Relaxed structures from a DFT study of B on Si's site next to C on O's site in SiO2 (P3221)

They can include metastable forms, forms that only their symmetry keeps from distorting, and reference structures, such as a clean host or a free molecule. Many lattices were held, and may come from another functional. Learned potentials proposed many of the starting structures, and made any amorphous part.

A supercell with the defect (1 B, 1 C, 47 O and 23 Si atoms, charge +1), relaxed in r2SCAN:
72
Lattice="0 -8.5203 -5.416 0 8.5203 -5.416 9.8384 0 -5.416" pbc="T T T"
O 8.161 0.606 -13.823
O 8.624 3.172 -13.409
O 6.329 -1.144 -13.16
Si 9.696 4.133 -12.689
Si 9.731 -4.262 -12.643
Si 7.267 0.051 -12.6
O 8.805 -3.081 -12.039
O 6.355 1.255 -12.007
O 8.826 5.215 -11.872
O 3.256 -0.618 -11.517
O 8.25 -0.548 -11.458
O 5.602 3.768 -11.402
Si 3.755 -2.019 -10.893
Si 8.764 -1.965 -10.868
Si 8.656 6.46 -10.861
Si 6.231 2.354 -10.821
O 7.673 -6.121 -10.298
O 5.234 -1.842 -10.271
O 2.772 2.411 -10.152
O 7.685 2.628 -10.183
O 2.742 -2.488 -9.727
O 7.753 -2.448 -9.698
O 5.255 1.77 -9.677
O 7.626 6.052 -9.681
O 0.303 1.788 -9.643
Si 8.645 -6.535 -9.084
Si 1.273 -2.289 -9.101
Si 6.27 -2.259 -9.112
Si 3.801 1.933 -9.006
Si 8.674 2.021 -9.045
Si 6.243 6.254 -8.897
O 0.81 -3.677 -8.43
O 5.828 -3.666 -8.418
O 8.061 0.666 -8.422
O 3.376 0.504 -8.34
O 5.743 4.84 -8.319
O 1.318 -1.156 -7.935
O 6.222 -1.144 -7.947
O 3.823 -5.318 -7.822
O 3.836 3.053 -7.848
O 8.81 3.095 -7.846
Si 4.841 -4.212 -7.293
Si 2.482 -0.285 -7.26
Si 7.169 -0.022 -7.27
Si 4.749 4.215 -7.204
O 3.838 -2.769 -7.11
O 1.338 -7.365 -6.562
O 3.784 5.368 -6.625
O 6.178 1.037 -6.548
C 3.505 -1.761 -6.397
O 0.831 3.218 -6.364
O 8.135 -0.731 -6.189
O 1.851 0.697 -6.163
O 0.848 -4.844 -6.048
O 5.657 3.6 -6.024
Si 1.307 -6.254 -5.394
Si 1.386 2.065 -5.396
Si 6.174 2.201 -5.42
B 3.832 -1.946 -4.847
O 0.411 -1.805 -4.824
O 0.265 6.769 -4.809
O 2.72 2.63 -4.682
O 5.125 -1.756 -4.571
O 0.267 1.681 -4.299
O 5.191 1.772 -4.203
O 2.868 -2.409 -4.041
Si 1.308 -2.251 -3.558
Si 3.736 2.062 -3.569
O 0.8 -3.646 -2.951
O 3.19 0.672 -2.965
O 1.304 -1.104 -2.429
Si 2.272 0.022 -1.796

A supercell with the defect (1 B, 1 C, 47 O and 23 Si atoms, charge +1), relaxed in HSE06:
72
Lattice="0 -8.5203 -5.416 0 8.5203 -5.416 9.8384 0 -5.416" pbc="T T T"
O 8.173 0.618 -13.806
O 8.636 3.183 -13.415
O 6.335 -1.13 -13.173
Si 9.709 4.131 -12.687
Si 9.743 -4.263 -12.643
Si 7.273 0.052 -12.598
O 8.818 -3.092 -12.03
O 6.363 1.25 -12
O 8.847 5.199 -11.85
O 3.266 -0.632 -11.527
O 8.246 -0.564 -11.463
O 5.594 3.757 -11.41
Si 3.753 -2.028 -10.893
Si 8.76 -1.974 -10.867
Si 8.655 6.452 -10.86
Si 6.223 2.349 -10.822
O 7.658 -6.124 -10.28
O 5.223 -1.85 -10.26
O 7.665 2.631 -10.17
O 2.758 2.409 -10.136
O 2.728 -2.486 -9.738
O 7.742 -2.456 -9.71
O 0.289 1.788 -9.656
O 5.239 1.765 -9.691
O 7.606 6.057 -9.699
Si 8.643 -6.529 -9.08
Si 1.271 -2.281 -9.097
Si 6.269 -2.258 -9.113
Si 3.797 1.936 -9.003
Si 8.668 2.027 -9.049
Si 6.235 6.265 -8.901
O 0.818 -3.664 -8.419
O 5.837 -3.658 -8.407
O 8.064 0.679 -8.414
O 3.385 0.515 -8.322
O 5.744 4.857 -8.311
O 6.233 -1.137 -7.96
O 1.332 -1.146 -7.94
O 3.847 3.062 -7.858
O 8.826 3.101 -7.858
O 3.827 -5.305 -7.838
Si 4.845 -4.211 -7.297
Si 2.488 -0.283 -7.257
Si 7.179 -0.026 -7.272
Si 4.757 4.214 -7.206
O 3.847 -2.764 -7.109
O 3.791 5.354 -6.613
O 1.351 -7.376 -6.549
O 6.192 1.019 -6.534
C 3.509 -1.769 -6.4
O 0.844 3.204 -6.382
O 8.148 -0.751 -6.21
O 1.857 0.689 -6.155
O 0.857 -4.857 -6.057
O 5.667 3.583 -6.041
Si 1.304 -6.261 -5.392
Si 1.381 2.057 -5.401
Si 6.171 2.191 -5.421
B 3.824 -1.948 -4.845
O 0.397 -1.803 -4.81
O 0.248 6.773 -4.789
O 2.701 2.623 -4.672
O 5.109 -1.75 -4.563
O 0.246 1.681 -4.323
O 5.172 1.771 -4.219
O 2.855 -2.405 -4.051
Si 1.304 -2.244 -3.555
Si 3.73 2.066 -3.572
O 3.196 0.683 -2.951
O 0.804 -3.633 -2.939
O 1.314 -1.094 -2.435
Si 2.283 0.021 -1.793

A supercell with the defect (1 B, 1 C, 47 O and 23 Si atoms, charge +1), relaxed in PBEsol:
72
Lattice="0 -8.5203 -5.416 0 8.5203 -5.416 9.8384 0 -5.416" pbc="T T T"
O 8.154 0.585 -13.845
O 8.599 3.163 -13.4
O 6.309 -1.153 -13.142
Si 9.686 4.132 -12.694
Si 9.722 -4.26 -12.642
Si 7.258 0.053 -12.601
O 8.787 -3.068 -12.055
O 6.339 1.268 -12.021
O 8.808 5.229 -11.891
O 3.257 -0.59 -11.501
O 8.248 -0.526 -11.444
O 5.608 3.787 -11.381
Si 3.757 -2.007 -10.893
Si 8.766 -1.955 -10.869
Si 8.657 6.47 -10.861
Si 6.239 2.36 -10.816
O 7.696 -6.116 -10.328
O 5.252 -1.831 -10.288
O 2.793 2.425 -10.169
O 7.709 2.639 -10.197
O 2.758 -2.489 -9.708
O 7.771 -2.454 -9.68
O 5.277 1.765 -9.655
O 7.645 6.041 -9.663
O 0.324 1.782 -9.625
Si 8.647 -6.542 -9.09
Si 1.272 -2.292 -9.101
Si 6.272 -2.265 -9.112
Si 3.804 1.928 -9.003
Si 8.679 2.015 -9.041
Si 6.244 6.248 -8.895
O 0.801 -3.697 -8.451
O 5.825 -3.686 -8.432
O 3.372 0.485 -8.358
O 8.054 0.646 -8.44
O 5.737 4.82 -8.334
O 1.291 -1.164 -7.917
O 6.203 -1.159 -7.927
O 3.81 -5.336 -7.795
O 3.815 3.04 -7.825
O 8.791 3.081 -7.822
Si 4.841 -4.22 -7.287
Si 2.481 -0.296 -7.256
Si 7.155 -0.019 -7.269
Si 4.737 4.217 -7.201
O 3.832 -2.769 -7.127
O 1.323 -7.348 -6.581
O 6.151 1.053 -6.567
O 3.763 5.384 -6.641
C 3.503 -1.769 -6.402
O 0.829 3.227 -6.358
O 8.126 -0.705 -6.167
O 1.86 0.697 -6.153
O 0.848 -4.819 -6.033
O 5.652 3.626 -6.002
Si 1.312 -6.244 -5.394
Si 1.398 2.072 -5.39
Si 6.176 2.21 -5.422
B 3.838 -1.946 -4.853
O 0.428 -1.79 -4.841
O 0.282 6.784 -4.83
O 2.743 2.655 -4.692
O 5.138 -1.751 -4.59
O 0.289 1.675 -4.275
O 5.215 1.766 -4.182
O 2.883 -2.41 -4.03
Si 1.31 -2.255 -3.561
Si 3.744 2.057 -3.568
O 0.797 -3.666 -2.974
O 3.185 0.652 -2.989
O 1.29 -1.118 -2.411
Si 2.265 0.025 -1.798

A supercell with the defect (1 B, 1 C, 47 O and 23 Si atoms, charge +1), relaxed in RPBE:
72
Lattice="0 -8.5203 -5.416 0 8.5203 -5.416 9.8384 0 -5.416" pbc="T T T"
O 8.163 0.557 -13.85
O 8.601 3.136 -13.386
O 6.3 -1.164 -13.126
Si 9.671 4.145 -12.696
Si 9.71 -4.26 -12.64
Si 7.255 0.05 -12.596
O 8.769 -3.06 -12.061
O 6.328 1.276 -12.033
O 8.758 5.26 -11.944
O 3.262 -0.574 -11.487
O 8.244 -0.512 -11.421
O 5.601 3.802 -11.365
Si 3.768 -1.999 -10.888
Si 8.766 -1.953 -10.861
Si 8.654 6.48 -10.874
Si 6.241 2.364 -10.815
O 7.721 -6.119 -10.337
O 5.268 -1.81 -10.283
O 2.811 2.448 -10.181
O 7.72 2.65 -10.207
O 2.77 -2.506 -9.704
O 7.784 -2.473 -9.662
O 7.66 6.039 -9.658
O 0.35 1.76 -9.614
O 5.29 1.754 -9.643
Si 8.663 -6.562 -9.09
Si 1.271 -2.306 -9.115
Si 6.277 -2.275 -9.099
Si 3.807 1.928 -9.003
Si 8.677 2.014 -9.036
Si 6.248 6.249 -8.898
O 0.792 -3.715 -8.463
O 8.049 0.631 -8.454
O 5.803 -3.706 -8.44
O 3.364 0.475 -8.373
O 5.737 4.809 -8.355
O 1.259 -1.161 -7.938
O 6.207 -1.183 -7.894
O 3.791 -5.359 -7.772
O 3.808 3.033 -7.809
O 8.764 3.075 -7.803
Si 4.821 -4.227 -7.279
Si 2.448 -0.288 -7.271
Si 7.152 -0.014 -7.263
Si 4.741 4.219 -7.202
O 3.791 -2.776 -7.117
O 1.321 -7.338 -6.597
O 6.134 1.065 -6.578
O 3.766 5.395 -6.647
C 3.481 -1.755 -6.398
O 0.818 3.291 -6.307
O 1.816 0.723 -6.186
O 8.135 -0.661 -6.139
O 0.844 -4.806 -6.022
O 5.672 3.646 -5.995
Si 1.321 -6.239 -5.397
Si 1.393 2.096 -5.384
Si 6.189 2.219 -5.421
B 3.848 -1.929 -4.854
O 0.442 -1.785 -4.851
O 0.304 6.76 -4.873
O 2.765 2.654 -4.704
O 5.152 -1.717 -4.6
O 0.302 1.678 -4.25
O 5.238 1.765 -4.168
O 2.9 -2.43 -4.031
Si 1.319 -2.265 -3.565
Si 3.753 2.044 -3.567
O 0.8 -3.685 -2.991
O 3.193 0.624 -3.009
O 1.285 -1.131 -2.404
Si 2.266 0.021 -1.801
